Relaxed surfaces of CaO2Hg2 (Cmc21)

Miller indices refer to the conventional cell with roughly a = 3.6 Å, b = 6.1 Å, c = 17.2 Å. A slab's termination, or an adsorbate's site, needn't be the most stable one. Unless it was free, the lattice is the bulk crystal's, which may come from another functional.

A (110) slab (8 Ca, 16 Hg and 16 O atoms), relaxed in r2SCAN with the first 14 atoms held:
40
Lattice="3.5438 0 0 0 17.2016 0 0 0 27.4224" pbc="T T F"
Ca 2.763 0 11.639
O 2.701 9.783 11.675
O 1.009 1.182 12.662
Ca 0.946 8.601 12.699
Hg 0.377 3.061 13.031
Hg 3.198 5.501 13.452
O 2.701 7.428 13.743
O 2.809 16.029 13.68
Hg 2.311 14.101 13.97
Hg 1.588 11.662 14.392
Ca 1.019 0 14.724
O 0.956 9.783 14.76
O 2.809 1.182 15.747
Ca 2.746 8.601 15.784
Hg 2.238 14.052 7.693
O 2.755 15.979 7.677
Hg 1.471 11.631 8.111
Ca 0.961 17.046 8.605
O 0.872 9.817 8.746
O 2.74 1.154 9.521
Ca 2.669 8.729 9.657
Hg 2.136 3.03 9.927
Hg 1.412 5.472 10.359
O 0.893 7.414 10.565
O 1.005 16.033 10.655
Hg 0.52 14.09 10.843
Hg 3.36 11.65 11.238
Hg 2.149 3.049 16.184
Hg 1.445 5.489 16.58
O 0.961 7.432 16.768
O 1.073 16.014 16.857
Hg 0.553 14.073 17.064
Hg 3.373 11.631 17.495
Ca 2.841 0.128 17.766
O 2.77 9.755 17.901
O 1.093 1.216 18.677
Ca 1.004 8.445 18.817
Hg 0.495 3.03 19.311
Hg 3.271 5.451 19.73
O 2.754 7.379 19.746

A (010) slab (8 Ca, 16 Hg and 16 O atoms), relaxed in r2SCAN with the first 16 atoms held:
40
Lattice="3.5714 0 0 0 17.2016 0 0 0 28.3668" pbc="T T F"
O 1.786 9.783 11.674
Hg 0 5.501 12.139
O 0 16.029 12.59
O 0 7.428 12.715
Hg 0 14.101 13.166
O 1.786 1.182 13.632
Ca 1.786 8.601 13.705
Hg 0 11.662 14.003
Hg 1.786 3.061 14.364
Ca 0 0 14.662
O 0 9.783 14.735
Hg 1.786 5.501 15.2
O 1.786 16.029 15.651
O 1.786 7.428 15.776
Hg 1.786 14.101 16.227
O 0 1.182 16.693
O 1.786 1.223 7.724
Hg 1.786 3.163 8.167
Ca 0 0.151 8.598
Hg 1.786 5.614 8.963
O 1.786 16.034 9.494
O 1.786 7.458 9.763
Hg 1.786 14.132 10.115
O 0 1.168 10.651
Ca 0 8.483 10.696
Hg 1.786 11.705 11.015
Hg 0 3.065 11.311
Ca 1.786 17.198 11.605
Ca 0 8.597 16.762
Hg 1.786 11.666 17.056
Hg 0 3.104 17.352
O 1.786 9.769 17.716
Ca 1.786 17.084 17.67
Hg 0 5.531 18.252
O 0 16.059 18.604
O 0 7.433 18.873
Hg 0 14.214 19.404
Ca 1.786 8.752 19.769
Hg 0 11.764 20.2
O 0 9.824 20.643

A (113) slab (16 Ca, 32 Hg and 32 O atoms), relaxed in r2SCAN with the first 32 atoms held:
80
Lattice="7.0877 0 0 1.689 19.533 0 0 0 25.9118" pbc="T T F"
Ca 2.635 7.323 11.057
Ca 6.179 7.323 11.057
Hg 1.478 10.679 11.282
Hg 5.022 10.679 11.282
Hg 0.322 0.826 11.442
Hg 3.866 0.826 11.442
O 0.846 5.796 11.421
O 4.39 5.796 11.421
Ca 2.653 16.861 11.482
Ca 6.197 16.861 11.482
Hg 2.2 13.026 12.066
Hg 5.744 13.026 12.066
O 2.698 14.862 12.724
O 6.242 14.862 12.724
O 4.442 17.417 12.943
O 7.986 17.417 12.943
Hg 3.143 2.774 12.969
Hg 6.687 2.774 12.969
O 2.645 7.387 13.432
O 6.189 7.387 13.432
Ca 0.891 5.861 13.774
Ca 4.435 5.861 13.774
Hg 3.277 9.217 13.998
Hg 6.821 9.217 13.998
O 2.645 4.334 14.137
O 6.189 4.334 14.137
Ca 4.452 15.399 14.198
Ca 7.996 15.399 14.198
Hg 3.81 18.897 14.158
Hg 7.354 18.897 14.158
Hg 4 11.565 14.783
Hg 7.544 11.565 14.783
Hg 3.175 4.995 7.336
O 4.475 0.185 7.802
O 2.663 10.329 8.206
O 6.083 10.342 8.232
Ca 4.382 8.739 8.464
Ca 0.854 8.987 8.475
Hg 4.564 2.093 8.603
Hg 3.259 12.188 8.571
Hg 6.693 12.205 8.586
Hg 0.779 5.936 8.692
O 2.54 7.343 8.661
O 6.254 7.313 8.665
Ca 7.79 18.518 8.921
Ca 4.527 18.552 8.938
Hg 3.956 14.592 9.221
Hg 7.466 14.582 9.23
O 4.434 16.486 9.843
O 7.964 16.467 9.847
O 2.612 18.966 10.037
Hg 4.563 4.259 10.093
Hg 1.311 3.786 10.426
O 6.2 18.78 10.393
O 4.391 8.835 10.758
O 0.83 8.855 10.769
O 4.562 13.467 15.338
Hg 1.494 1.431 15.495
O 8.011 13.435 15.484
Hg 4.848 1.3 15.625
O 2.718 15.953 15.741
O 6.757 16.851 15.718
O 4.374 5.731 16.21
O 0.877 5.785 16.27
Ca 2.649 4.301 16.441
Ca 6.17 4.284 16.407
Hg 1.829 17.528 16.73
O 4.363 2.856 16.785
Hg 1.592 7.645 16.812
Ca 2.773 13.821 16.838
Hg 5.06 7.495 16.923
O 0.744 2.683 16.952
Hg 5.655 15.911 17.085
Hg 2.536 10.023 17.341
Ca 5.7 12.821 17.292
O 3.688 11.723 17.374
Hg 6.239 9.656 17.547
O 7.326 11.338 17.649
Hg 7.058 0.489 17.724
O 4.606 14.63 18.14

A (111) slab (16 Ca, 32 Hg and 32 O atoms), relaxed in r2SCAN with the first 28 atoms held:
80
Lattice="7.0877 0 0 1.7443 17.476 0 0 0 27.1656" pbc="T T F"
Ca 2.69 7.283 11.892
Ca 6.234 7.283 11.892
Hg 1.399 4.099 12.086
Hg 4.942 4.099 12.086
Ca 4.508 15.936 12.367
Ca 8.052 15.936 12.367
O 0.901 5.945 12.712
O 4.445 5.945 12.712
O 2.753 16.919 13.583
O 6.297 16.919 13.583
O 2.701 8.083 14.13
O 6.245 8.083 14.13
Hg 3.333 9.998 14.098
Hg 6.877 9.998 14.098
Hg 4.055 12.473 14.114
Hg 7.599 12.473 14.114
O 4.553 14.422 14.169
O 8.097 14.422 14.169
Hg 0.377 1.227 14.277
Hg 3.921 1.227 14.277
Ca 0.946 6.738 14.928
Ca 4.49 6.738 14.928
Hg 3.198 3.554 15.123
Hg 6.742 3.554 15.123
Ca 2.763 15.391 15.403
Ca 6.307 15.391 15.403
O 2.701 5.4 15.749
O 6.244 5.4 15.749
O 4.729 0.767 7.747
Hg 6.734 11.046 7.907
Hg 3.225 11.052 7.907
Hg 3.994 13.502 7.94
Hg 7.542 13.479 7.963
Hg 6.214 2.173 8.229
O 6.142 9.142 8.185
O 2.628 9.152 8.2
Hg 3.302 2.19 8.293
O 8.126 15.347 8.297
O 4.521 15.389 8.278
Ca 4.411 7.935 8.922
Ca 0.868 7.985 8.925
Hg 2.674 4.582 9.021
Hg 6.582 4.612 9.02
Ca 6.306 16.395 9.217
Ca 2.746 16.268 9.375
O 2.61 6.51 9.577
O 6.231 6.506 9.584
O 2.737 0.016 10.456
O 6.365 0.008 10.518
Hg 1.541 10.546 11.032
Hg 5.085 10.559 11.004
Hg 5.796 13.045 11.023
O 0.9 8.625 11.129
O 4.45 8.623 11.112
Hg 2.255 13.01 11.06
Hg 2.067 1.749 11.249
O 2.763 14.945 11.224
O 6.296 14.984 11.171
Hg 5.661 1.738 11.299
O 4.723 16.342 16.667
O 7.98 16.279 16.686
Hg 2.332 11.815 17.108
O 0.944 7.464 17.232
O 4.492 7.466 17.243
Hg 1.592 9.352 17.151
O 2.812 13.791 17.211
Hg 4.896 0.381 17.315
Hg 5.141 9.359 17.285
Hg 5.876 11.816 17.531
Ca 2.725 5.984 17.921
Ca 6.262 5.976 17.922
O 6.354 13.755 17.864
Hg 4.561 2.815 18.141
Ca 8.255 14.876 18.338
Ca 4.449 14.962 18.282
O 4.482 4.756 18.626
O 0.95 4.858 18.689
Hg 1.037 2.879 18.888
Hg 1.079 0.333 19.162
O 2.795 15.808 19.517

A (113) slab (8 Ca, 16 Hg and 16 O atoms), relaxed in r2SCAN with the first 16 atoms held:
40
Lattice="3.5438 0 0 1.689 19.533 0 0 0 25.6669" pbc="T T F"
Ca 2.635 7.323 11.057
Hg 1.478 10.679 11.282
Hg 0.322 0.826 11.442
O 0.846 5.796 11.421
Ca 2.653 16.861 11.482
Hg 2.2 13.026 12.066
O 2.698 14.862 12.724
O 4.442 17.417 12.943
Hg 3.143 2.774 12.969
O 2.645 7.387 13.432
Ca 0.891 5.861 13.774
Hg 3.277 9.217 13.998
O 2.645 4.334 14.137
Ca 4.452 15.399 14.198
Hg 3.81 18.897 14.158
Hg 4 11.565 14.783
O 3.26 0.984 8.023
Hg 2.197 5.373 7.965
O 2.596 10.322 8.217
Hg 1.645 2.269 8.479
Ca 0.844 8.863 8.451
O 2.631 7.338 8.585
Hg 3.204 12.188 8.585
Ca 4.453 18.575 8.971
Hg 3.953 14.573 9.24
O 4.455 16.449 9.854
Hg 0.944 4.126 10.253
O 2.702 18.84 10.272
O 0.85 8.828 10.743
O 4.5 13.463 15.333
Hg 1.312 1.194 15.813
O 2.678 15.817 15.775
O 0.859 5.818 16.208
Ca 2.645 4.294 16.415
Ca 2.677 13.715 16.664
Hg 2.775 17.723 16.731
O 0.848 2.871 16.76
Hg 1.333 7.696 16.821
Hg 2.195 10.074 17.344
O 3.342 11.743 17.365

A (001) slab (4 Ca, 8 Hg and 8 O atoms), relaxed in r2SCAN with the first 12 atoms held:
20
Lattice="-1.7443 3.0848 0 -5.3434 -3.0848 0 0 0 32.2216" pbc="T T F"
O -4.39 -1.574 11.877
O -2.59 1.511 11.877
Ca -6.179 -0.53 13.049
Ca -2.635 -0.53 13.049
O -4.39 0.493 14.232
O -0.846 0.493 14.232
Hg -5.022 0.862 16.111
Hg -1.478 0.862 16.111
Hg -4 -1.801 18.55
Hg -2.2 1.284 18.55
O -4.498 -1.511 20.478
O -2.698 1.574 20.478
Hg -3.007 -0.319 8.08
Hg -4.617 -1.849 9.841
Hg -2.2 1.817 9.871
Ca -4.408 0.547 21.531
Ca -0.981 0.485 21.787
O -2.736 -0.539 22.77
O -6.16 -0.461 22.995
Hg -4.294 -1.453 23.871
